Relaxed structures from a DFT study of interstitial H at the asymmetric 70° grain boundary (10 -6 -4 1)/(8 -6 -2 -9) in hcp Ru

They can include metastable forms and reference structures, such as a clean host or a free molecule. Learned potentials proposed many of the starting structures, and made any amorphous part.

The boundary with its guests taken out again (Ru236), relaxed in r2SCAN:
236
Lattice="9.7382 0 0.0014 4.1066 10.3436 -0.0068 1.8817 -5.0122 32.1986" pbc="T T T"
Ru 10.279 10.178 0.026
Ru 6.545 8.134 0.322
Ru 3.91 8.487 0.29
Ru 9.913 6.444 0.541
Ru 2.799 6.115 0.569
Ru 8.797 4.07 0.798
Ru 6.177 4.414 0.778
Ru 2.449 2.377 1.019
Ru 5.062 2.043 1.08
Ru 1.318 0.011 1.343
Ru 8.416 0.346 1.312
Ru 8.787 8.667 1.613
Ru 11.403 8.318 1.674
Ru 7.656 6.282 1.924
Ru 5.03 6.625 1.887
Ru 3.935 4.25 2.137
Ru 11.056 4.585 2.091
Ru 9.94 2.193 2.388
Ru 7.307 2.55 2.404
Ru 6.166 0.194 2.702
Ru 3.552 0.506 2.662
Ru 3.913 8.855 2.924
Ru 6.504 8.492 2.984
Ru 9.933 6.801 3.242
Ru 12.533 6.493 3.277
Ru 8.822 4.405 3.434
Ru 6.181 4.758 3.484
Ru 5.057 2.386 3.74
Ru 2.45 2.701 3.715
Ru 8.393 0.7 3.944
Ru 1.335 0.346 4.005
Ru 8.846 9 4.228
Ru 11.421 8.708 4.413
Ru 7.619 6.651 4.538
Ru 5.021 7.044 4.638
Ru 3.937 4.627 4.747
Ru 11.019 4.89 4.751
Ru 9.965 2.523 4.975
Ru 7.294 2.911 5.072
Ru 3.576 0.812 5.367
Ru 6.171 0.504 5.487
Ru 8.769 4.873 5.96
Ru 12.257 6.794 5.997
Ru 9.735 7.275 5.99
Ru 6.959 8.704 5.99
Ru 6.142 5.236 6.224
Ru 5.003 2.846 6.252
Ru 8.633 0.2 6.425
Ru 2.347 2.885 6.49
Ru 1.367 0.336 6.59
Ru 4.393 8.42 6.679
Ru 3.67 4.98 7.168
Ru 9.492 2.484 7.341
Ru 10.787 4.955 7.438
Ru 11.329 8.772 7.374
Ru 6.968 1.916 7.662
Ru 7.722 6.889 7.796
Ru 4.753 -1.056 8
Ru 7.951 4.328 8.141
Ru 4.215 1.547 8.152
Ru 5.143 6.587 8.464
Ru 6.209 8.963 8.529
Ru 5.487 3.935 8.578
Ru 1.653 1.344 8.785
Ru 12.17 6.319 9.001
Ru 2.761 3.62 9.064
Ru 8.802 0.899 9.23
Ru 13.317 8.624 9.244
Ru 9.538 5.894 9.521
Ru 6.158 0.501 9.702
Ru 9.949 3.285 9.67
Ru 10.675 8.299 9.794
Ru 6.909 5.535 10.094
Ru 7.298 2.829 10.155
Ru 3.553 0.113 10.271
Ru 8.046 7.901 10.267
Ru 4.674 2.489 10.643
Ru 4.304 5.166 10.573
Ru 10.684 -0.208 10.81
Ru 5.43 7.549 10.878
Ru 11.444 4.812 11.145
Ru 11.817 2.151 11.231
Ru 8.049 -0.585 11.372
Ru 12.551 7.178 11.43
Ru 9.183 1.775 11.718
Ru 8.804 4.426 11.673
Ru 5.419 -0.948 11.903
Ru 9.922 6.802 11.956
Ru 6.544 1.406 12.234
Ru 6.179 4.042 12.206
Ru 2.819 -1.309 12.434
Ru 7.306 6.434 12.5
Ru 3.568 3.678 12.734
Ru 3.939 1.053 12.777
Ru 9.932 -1.669 12.994
Ru 4.683 6.063 13.026
Ru 11.051 0.687 13.312
Ru 10.671 3.311 13.272
Ru 7.311 -2.039 13.528
Ru 11.797 5.688 13.576
Ru 8.43 0.314 13.846
Ru 8.048 2.932 13.796
Ru 9.175 5.322 14.111
Ru 8.799 7.933 14.063
Ru 5.432 2.57 14.339
Ru 5.809 -0.05 14.379
Ru 6.553 4.952 14.645
Ru 6.174 7.568 14.599
Ru 3.187 -0.42 14.912
Ru 2.812 2.203 14.872
Ru 13.294 7.192 15.134
Ru 3.933 4.579 15.182
Ru 9.925 1.834 15.409
Ru 10.303 -0.778 15.455
Ru 11.048 4.212 15.716
Ru 10.67 6.827 15.673
Ru 7.305 1.468 15.949
Ru 7.683 -1.151 15.991
Ru 8.426 3.841 16.246
Ru 8.049 6.459 16.203
Ru 5.062 -1.519 16.522
Ru 4.684 1.097 16.478
Ru 5.428 6.086 16.74
Ru 5.806 3.474 16.786
Ru 11.798 0.729 17.013
Ru 2.437 -1.884 17.061
Ru 12.919 3.105 17.322
Ru 12.545 5.728 17.282
Ru 9.179 0.356 17.55
Ru 9.557 -2.259 17.596
Ru 9.923 5.358 17.816
Ru 10.299 2.739 17.856
Ru 6.932 -2.625 18.131
Ru 6.556 -0.014 18.083
Ru 7.301 4.995 18.349
Ru 7.683 2.376 18.398
Ru 3.934 -0.38 18.618
Ru 8.42 7.347 18.667
Ru 5.061 1.997 18.923
Ru 4.681 4.621 18.883
Ru 11.049 -0.755 19.168
Ru 5.799 6.978 19.201
Ru 11.793 4.256 19.417
Ru 12.163 1.63 19.46
Ru 8.426 -1.126 19.695
Ru 12.912 6.618 19.76
Ru 9.553 1.266 19.988
Ru 9.187 3.902 19.961
Ru 5.809 -1.493 20.239
Ru 10.313 6.256 20.292
Ru 6.928 0.882 20.522
Ru 6.548 3.533 20.477
Ru 3.18 -1.869 20.765
Ru 7.682 5.893 20.823
Ru 4.287 0.496 21.049
Ru 3.915 3.158 20.964
Ru 10.301 -2.24 21.317
Ru 5.047 5.517 21.385
Ru 11.428 0.143 21.622
Ru 11.057 2.819 21.551
Ru 7.685 -2.592 21.928
Ru 12.178 5.195 21.924
Ru 8.433 2.479 22.04
Ru 8.822 -0.226 22.1
Ru 5.056 -2.99 22.401
Ru 5.782 2.024 22.525
Ru 9.574 4.808 22.493
Ru 6.193 -0.585 22.674
Ru 2.414 -3.315 22.951
Ru 6.93 4.41 22.965
Ru 12.97 1.689 23.13
Ru 3.562 -1.011 23.194
Ru 14.078 3.964 23.41
Ru 10.244 1.373 23.616
Ru 9.522 -3.654 23.666
Ru 10.588 -1.278 23.731
Ru 11.516 3.762 24.042
Ru 7.781 0.981 24.054
Ru 10.978 6.365 24.195
Ru 8.01 -1.581 24.398
Ru 8.763 3.392 24.533
Ru 4.402 -3.463 24.821
Ru 4.944 0.354 24.756
Ru 6.239 2.824 24.854
Ru 12.061 0.328 25.027
Ru 11.339 -3.111 25.515
Ru 14.364 4.972 25.605
Ru 13.385 2.423 25.705
Ru 7.099 5.108 25.77
Ru 10.729 2.462 25.942
Ru 9.589 0.072 25.97
Ru 8.772 -3.396 26.205
Ru 5.996 -1.967 26.204
Ru 3.474 -1.486 26.197
Ru 6.962 0.436 26.235
Ru 9.56 4.804 26.707
Ru 12.156 4.496 26.828
Ru 8.437 2.397 27.122
Ru 5.766 2.786 27.22
Ru 4.713 0.418 27.444
Ru 11.794 0.682 27.448
Ru 10.71 -1.736 27.557
Ru 8.112 -1.343 27.657
Ru 4.31 -3.399 27.782
Ru 6.885 -3.692 27.966
Ru 14.396 4.962 28.19
Ru 7.338 4.609 28.251
Ru 13.281 2.608 28.48
Ru 10.674 2.923 28.455
Ru 9.55 0.55 28.711
Ru 6.91 0.903 28.761
Ru 3.198 -1.184 28.917
Ru 5.798 -1.492 28.953
Ru 9.227 -3.184 29.211
Ru 11.818 -3.547 29.271
Ru 12.179 4.803 29.532
Ru 9.565 5.114 29.493
Ru 8.424 2.759 29.791
Ru 5.791 3.116 29.806
Ru 4.675 0.724 30.104
Ru 11.797 1.059 30.058
Ru 10.701 -1.317 30.307
Ru 8.075 -0.973 30.271
Ru 4.328 -3.01 30.521
Ru 6.944 -3.359 30.582
Ru 7.316 4.962 30.883
Ru 14.413 5.298 30.851
Ru 10.669 3.266 31.115
Ru 13.282 2.932 31.176
Ru 9.555 0.894 31.416
Ru 6.934 1.238 31.397
Ru 12.933 -0.806 31.625
Ru 5.818 -1.135 31.654
Ru 11.821 -3.178 31.904
Ru 9.186 -2.825 31.873
Ru 5.452 -4.869 32.168
